Relaxed surfaces of Fe2NiO4 (Imma)

Miller indices refer to the conventional cell with roughly a = 5.9 Å, b = 11.9 Å, c = 8.3 Å. A slab's termination, or an adsorbate's site, needn't be the most stable one. Unless it was free, the lattice is the bulk crystal's, which may come from another functional.

A (001) slab (24 Fe, 12 Ni and 48 O atoms, net moment 23.7 μB), relaxed in r2SCAN with the first 30 atoms held:
84
Lattice="5.8662 0 0 0 11.8858 0 0 0 26.5822" pbc="T T F"
Fe 2.933 7.339 11.217
Fe 2.933 10.49 11.217
O 0 2.971 12.043
O 0 0.095 12.183
O 0 5.848 12.183
O 0 8.914 12.245
O 2.933 0.095 12.333
Ni 1.467 1.516 12.258
Ni 4.4 1.516 12.258
Ni 1.467 4.427 12.258
Ni 4.4 4.427 12.258
O 2.933 5.848 12.333
O 2.933 8.914 12.271
O 2.933 2.971 12.473
Fe 0 7.339 13.298
Fe 0 10.49 13.298
Fe 2.933 8.914 14.179
Fe 2.933 0 14.332
O 1.549 1.472 14.324
O 4.318 1.472 14.324
O 1.549 4.471 14.324
O 4.318 4.471 14.324
Fe 2.933 5.943 14.332
O 1.549 7.415 14.339
O 4.318 7.415 14.339
O 1.549 10.414 14.339
O 4.318 10.414 14.339
Fe 2.933 2.971 14.485
Fe 0 1.396 15.365
Fe 0 4.547 15.365
O 2.933 8.939 7.9
O 2.933 11.878 7.968
O 2.934 2.758 8.08
O 0 2.549 8.16
O 2.933 6.167 8.151
O 0 6.321 8.217
Ni 1.526 7.496 8.203
Ni 4.341 7.496 8.203
Ni 1.536 10.343 8.191
Ni 4.331 10.342 8.191
O 0 11.768 8.192
Fe 1.551 1.414 8.294
Fe 4.316 1.414 8.294
O 0 8.975 8.28
Fe 2.933 4.502 8.976
Fe 0 3.046 10.031
O 1.401 4.473 10.127
O 4.465 4.473 10.127
Fe 0 5.921 10.06
O 1.348 1.426 10.195
O 4.518 1.426 10.195
O 1.385 7.466 10.219
O 4.481 7.466 10.219
O 1.388 10.392 10.194
O 4.479 10.392 10.194
Fe 0 8.896 10.335
Fe 0 11.876 10.252
O 0 2.971 16.388
O 2.933 6.018 16.363
O 0 6.054 16.444
Ni 1.464 7.413 16.384
Ni 4.402 7.413 16.384
O 0 8.915 16.436
O 2.933 8.915 16.37
Ni 1.464 10.415 16.385
Ni 4.403 10.415 16.385
O 0 11.775 16.443
O 2.933 11.811 16.362
O 2.933 2.971 16.467
Fe 2.933 1.385 17.565
Fe 2.933 4.558 17.565
Fe 0 2.972 18.246
Fe 0 5.947 18.378
Fe 0 8.914 18.366
Fe 0 11.882 18.378
O 1.302 1.453 18.485
O 4.564 1.453 18.486
O 1.302 4.49 18.486
O 4.564 4.49 18.486
O 1.391 7.517 18.495
O 4.476 7.516 18.495
Fe 2.933 8.914 18.451
O 1.39 10.313 18.495
O 4.475 10.312 18.495

A (120) slab (40 Fe, 20 Ni and 80 O atoms, net moment 40 μB), relaxed in r2SCAN:
140
Lattice="8.2948 0 0 0 16.701 0 0 0 24.4506" pbc="T T F"
Fe 2.625 1.632 7.84
O 2.35 3.574 7.772
Fe 5.67 9.982 7.84
O 5.945 11.925 7.772
O 6.384 0.108 8.007
O 0.034 1.946 8.028
O 4.179 6.168 8.014
O 6.304 8.285 8.013
O 1.911 8.458 8.007
O 8.26 10.296 8.028
O 4.116 14.519 8.014
O 1.991 16.636 8.013
Ni 6.343 2.103 8.13
O 5.99 4.134 8.101
O 8.134 6.428 8.136
Ni 1.951 10.454 8.13
O 2.304 12.484 8.101
O 0.161 14.779 8.136
O 4.376 2.026 8.174
Fe 4.073 4.31 8.192
Ni 6.176 6.2 8.152
Fe 0.045 8.332 8.181
O 3.918 10.377 8.174
Fe 4.221 12.66 8.192
Ni 2.119 14.55 8.152
Fe 8.249 16.682 8.181
Fe 3.101 7.368 8.907
Fe 5.194 15.718 8.907
Fe 0.951 3.215 9.009
Fe 7.344 11.566 9.009
O 2.183 1.973 9.996
Fe 0.129 6.21 10.038
O 2.053 6.196 10.05
O 6.112 10.323 9.996
O 6.242 14.546 10.05
Fe 8.166 14.56 10.038
O 6.221 2.141 10.136
O 4.144 4.068 10.149
O 8.233 8.261 10.15
O 2.074 10.491 10.136
O 4.151 12.418 10.149
O 0.061 16.612 10.15
O 4.178 0.014 10.175
Fe 4.249 2.027 10.163
Ni 6.198 4.176 10.166
O 8.261 4.213 10.201
O 6.372 6.224 10.196
Ni 6.186 8.256 10.163
O 4.117 8.364 10.175
Fe 4.046 10.377 10.163
Ni 2.096 12.527 10.166
O 0.033 12.563 10.201
O 1.923 14.575 10.196
Ni 2.108 16.606 10.163
Fe 7.328 1.066 11.169
Fe 3.085 5.153 11.231
Fe 0.967 9.417 11.169
Fe 5.21 13.504 11.231
O 4.156 1.977 12.14
O 4.138 10.328 12.14
Ni 2.091 2.011 12.181
O 1.994 4.042 12.244
Fe 0 4.121 12.225
O 6.301 4.2 12.206
O 8.239 6.119 12.167
O 2.063 8.296 12.225
Fe 3.961 8.296 12.225
O 5.977 8.296 12.225
Ni 6.204 10.362 12.181
O 6.301 12.393 12.244
Fe 0 12.471 12.225
O 1.994 12.55 12.206
O 0.056 14.47 12.167
O 2.318 16.647 12.225
Fe 4.334 16.647 12.225
O 6.232 16.647 12.225
O 0.056 2.123 12.284
Ni 6.204 6.231 12.27
O 4.138 6.265 12.31
O 8.239 10.473 12.284
Ni 2.091 14.581 12.27
O 4.156 14.615 12.31
Fe 5.21 3.089 13.22
Fe 3.085 11.439 13.22
Fe 0.967 7.176 13.282
Fe 7.328 15.526 13.282
O 0.033 4.029 14.25
O 8.261 12.38 14.25
O 1.923 2.018 14.255
Ni 2.096 4.065 14.284
O 4.151 4.174 14.302
O 2.074 6.101 14.315
Fe 4.046 6.215 14.288
O 4.117 8.228 14.275
Ni 6.186 8.337 14.288
O 8.233 8.331 14.301
O 6.372 10.368 14.255
Ni 6.198 12.416 14.284
O 4.144 12.525 14.302
O 6.221 14.452 14.315
Fe 4.249 14.566 14.288
O 4.178 16.578 14.275
O 0.061 16.681 14.301
Ni 2.108 16.687 14.288
O 6.242 2.046 14.401
Fe 8.166 2.032 14.412
Fe 0.129 10.383 14.412
O 2.053 10.397 14.401
O 6.112 6.269 14.454
O 2.183 14.62 14.454
Fe 7.344 5.027 15.441
Fe 0.951 13.377 15.441
Fe 5.194 0.874 15.544
Fe 3.101 9.225 15.544
O 0.161 1.814 16.314
Ni 2.119 2.042 16.299
Fe 4.221 3.932 16.259
O 2.304 4.108 16.35
Ni 1.951 6.139 16.32
O 3.918 6.216 16.277
Fe 0.045 8.26 16.269
O 8.134 10.164 16.314
Ni 6.176 10.393 16.299
Fe 4.073 12.283 16.259
O 5.99 12.459 16.35
Ni 6.343 14.489 16.32
O 4.376 14.566 16.277
Fe 8.249 16.611 16.269
O 4.116 2.074 16.437
O 8.26 6.296 16.423
O 1.911 8.134 16.444
O 6.304 8.307 16.438
O 4.179 10.424 16.437
O 0.034 14.647 16.423
O 6.384 16.485 16.444
O 1.991 16.657 16.438
Fe 5.67 6.61 16.61
Fe 2.625 14.961 16.61
O 5.945 4.668 16.679
O 2.35 13.018 16.679

A (001) slab (24 Fe, 12 Ni and 48 O atoms, net moment 22.9 μB), relaxed in r2SCAN with the first 39 atoms held:
84
Lattice="5.8662 0 0 0 11.8858 0 0 0 26.811" pbc="T T F"
O 0 2.971 11.244
O 2.933 2.971 11.217
O 2.933 6.038 11.156
Ni 1.467 7.459 11.231
Ni 4.4 7.459 11.231
Ni 1.467 10.37 11.231
Ni 4.4 10.37 11.231
O 2.933 11.791 11.156
O 0 6.038 11.306
O 0 11.791 11.306
O 0 8.914 11.446
Fe 2.933 1.396 12.271
Fe 2.933 4.547 12.271
Fe 0 2.971 13.152
Fe 0 0 13.304
O 1.384 1.472 13.312
O 4.482 1.472 13.312
O 1.384 4.471 13.312
O 4.482 4.471 13.312
Fe 0 5.943 13.304
O 1.384 7.415 13.297
O 4.482 7.415 13.297
O 1.384 10.414 13.297
O 4.482 10.414 13.297
Fe 0 8.914 13.457
Fe 2.933 7.339 14.338
Fe 2.933 10.49 14.338
O 0 2.971 15.163
O 0 0.095 15.303
O 0 5.848 15.303
Ni 1.467 1.516 15.378
Ni 4.4 1.516 15.378
Ni 1.467 4.427 15.378
Ni 4.4 4.427 15.378
O 0 8.914 15.365
O 2.933 8.914 15.391
O 2.933 0.095 15.453
O 2.933 5.848 15.453
O 2.933 2.971 15.594
O 0 8.914 6.884
Fe 0 7.677 8.218
Fe 0 10.152 8.218
O 1.583 1.484 9.133
O 4.283 1.484 9.133
O 1.583 4.459 9.133
O 4.283 4.459 9.133
O 1.626 7.398 9.053
O 4.24 7.398 9.053
O 1.626 10.43 9.053
O 4.24 10.43 9.053
Fe 2.933 8.914 9.176
Fe 2.933 0.119 9.255
Fe 2.933 5.824 9.255
Fe 2.933 2.971 9.367
Fe 0 1.406 10.128
Fe 0 4.537 10.128
O 2.933 8.914 11.093
Fe 0 7.339 16.416
Fe 0 10.49 16.416
Fe 2.933 8.914 17.267
O 1.554 7.455 17.407
O 4.312 7.455 17.407
O 1.554 10.373 17.407
O 4.312 10.373 17.407
O 1.566 1.499 17.519
O 4.3 1.499 17.519
Fe 2.933 2.971 17.499
O 1.566 4.444 17.519
O 4.3 4.444 17.519
Fe 2.933 0.038 17.563
Fe 2.933 5.904 17.563
Fe 0 1.378 18.652
Fe 0 4.565 18.652
O 2.933 6.327 19.412
Ni 1.419 7.508 19.421
Ni 4.447 7.508 19.421
O 2.933 8.914 19.376
Ni 1.419 10.321 19.421
Ni 4.447 10.321 19.421
O 2.933 11.502 19.412
O 0 2.971 19.529
O 0 6.23 19.485
O 0 11.598 19.485
O 0 8.914 19.662

A (130) slab (32 Fe, 16 Ni and 64 O atoms, net moment 32 μB), relaxed in r2SCAN with the first 42 atoms held:
112
Lattice="8.2948 0 0 -4.1474 10.6182 0 0 0 26.9373" pbc="T T F"
O 2.149 5.81 11.096
Fe 4.147 5.757 11.174
O -2.149 5.704 11.252
O -0.007 3.649 11.527
Ni 6.221 3.693 11.609
O 4.155 3.786 11.619
Fe -3.114 8.969 11.659
Fe 0.153 1.663 11.995
O 2.06 1.663 11.995
O 6.437 1.663 11.995
Fe 1.033 4.976 12.331
O 0.007 10.159 12.37
Ni 2.074 10.251 12.38
O 4.14 10.295 12.462
O 1.998 8.24 12.737
Fe 0 8.188 12.816
O -1.998 8.135 12.894
O 4.155 6.08 13.169
Fe 3.114 0.781 13.301
Ni -2.074 6.124 13.251
O -0.007 6.216 13.261
O 2.087 4.094 13.637
Fe 3.994 4.094 13.637
O 6.006 4.094 13.637
O -0.007 1.971 14.012
Ni 6.221 2.064 14.022
Fe 3.114 7.406 13.972
O 4.155 2.107 14.104
O 6.296 0.053 14.379
Fe 0 0 14.457
O -2.149 10.565 14.536
O -0.007 8.511 14.811
Fe 1.033 3.212 14.942
Ni -2.074 8.554 14.893
O 4.155 8.647 14.903
O -1.858 6.524 15.278
Fe 0.153 6.524 15.278
O 2.06 6.524 15.278
Fe 1.033 9.837 15.614
O 4.155 4.402 15.654
O -0.007 4.538 15.746
Ni 6.221 4.494 15.664
O -1.792 4.762 7.042
O 1.665 4.824 7.077
Fe -0.074 4.598 7.243
O 4.065 2.822 7.538
Ni 2.094 2.847 7.571
O 0.112 2.869 7.601
O 2.261 0.764 7.77
O 6.068 0.663 8.018
Fe 4.249 1.013 8.001
Fe 5.217 4.117 8.213
Fe -1.733 9.098 8.223
O 4.187 9.298 8.197
O 0.035 9.575 8.345
Ni 2.097 9.398 8.381
O -2.193 7.326 8.611
O 2.285 7.449 8.744
Fe 4.191 7.441 8.822
Fe 0.822 0.236 8.856
Ni 2.051 5.412 9.035
O -0.006 5.286 9.09
O 4.136 5.448 9.097
O 1.969 3.383 9.489
Fe -0.075 3.281 9.593
O 6.249 3.29 9.586
O 4.145 1.22 9.978
Ni 6.191 1.267 9.952
O -0.06 1.357 10.024
Fe -1.083 6.544 9.956
O -2.109 9.791 10.185
O 1.87 9.817 10.382
Fe -0.117 9.875 10.394
Fe 3.098 2.571 10.703
O 4.129 7.723 10.773
Ni 2.048 7.799 10.757
O -0.041 7.859 10.801
Fe 4.197 2.456 16.102
O 6.153 2.461 16.079
O 2.179 2.39 16.156
O 0.006 0.362 16.453
Ni 2.066 0.401 16.493
O 4.118 0.462 16.499
Fe 3.079 5.626 16.582
O -2.277 8.996 16.894
Fe 4.027 8.985 16.863
O 2.137 9.086 16.93
O -0.083 6.849 17.253
Ni -2.099 6.94 17.253
O 4.15 6.972 17.33
Fe 7.232 1.607 17.405
O 6.262 4.926 17.692
Fe -0.073 4.758 17.872
O 2.012 4.762 17.856
Ni 2.005 2.727 18.106
O 0.04 2.875 18.142
O 4.073 2.712 18.171
Fe 4.201 0.681 18.446
O 2.28 0.784 18.557
O 6.095 0.713 18.662
Fe 4.848 4.315 18.717
Fe 2.09 9.374 18.839
O 4.093 9.251 18.909
Ni -2.147 9.494 18.856
Fe -0.116 7.424 19.066
O 0.066 9.409 19.097
Fe 4.264 7.309 19.268
O -2.082 7.571 19.281
O 2.16 7.601 19.535
O 0.181 5.65 19.613
Ni 2.073 5.666 19.606
O 4.004 5.521 19.833

A (110) slab (16 Fe, 8 Ni and 32 O atoms, net moment 16 μB), relaxed in r2SCAN with the first 21 atoms held:
56
Lattice="7.8181 0 0 -3.4178 7.0314 0 0 0 24.0828" pbc="T T F"
O -2.814 6.662 10.278
Ni 1.702 1.381 10.371
Fe 6.205 2.228 10.398
O 2.734 3.173 10.425
Fe 1.1 4.204 11.015
O 2.088 5.943 10.973
O 0.111 2.465 11.057
O -0.535 5.236 11.605
Fe 3.813 6.18 11.633
Ni 0.497 7.028 11.66
O 5.014 1.746 11.752
O 2.373 1.216 12.33
Fe 3.44 2.92 12.33
O 4.451 4.537 12.33
O 1.696 3.823 12.908
Ni 0.602 2.07 13.001
Fe -1.61 4.681 13.028
O 7.26 0.358 13.056
Fe 5.617 1.377 13.645
O 1.067 6.76 13.604
O -1.069 3.026 13.687
O -1.071 2.589 6.759
O 1.021 6.991 7.172
Fe 5.35 1.573 7.279
O 3.751 2.45 7.689
Ni 2.811 0.752 7.824
Fe 0.219 3.152 7.837
O -1.738 6.214 7.834
O 1.126 1.632 8.38
O 3.303 5.432 8.354
Fe 4.429 6.914 8.457
O 6.208 1.003 8.982
Fe 3.765 3.771 8.964
Ni 1.612 6.312 8.974
O 0.493 4.542 9.056
O 5.598 3.837 9.592
Fe -1.213 5.485 9.588
O 3.265 0.173 9.736
Ni 2.81 0.653 14.24
O 3.978 2.407 14.258
Fe 1.577 5.093 14.315
O -1.748 5.985 14.332
O 1.045 1.585 14.999
O 3.295 5.279 15.12
Fe 4.346 6.873 15.14
O 6.245 1.089 15.625
Ni -0.501 2.816 15.552
O 0.437 4.505 15.637
Fe 3.999 3.646 15.736
Fe -1.143 5.482 16.134
O 3.405 0.071 16.186
O 5.762 3.822 16.303
Ni 1.942 1.274 16.748
Fe 4.73 1.268 16.664
O -2.523 6.668 16.83
O 3.343 2.534 17.112
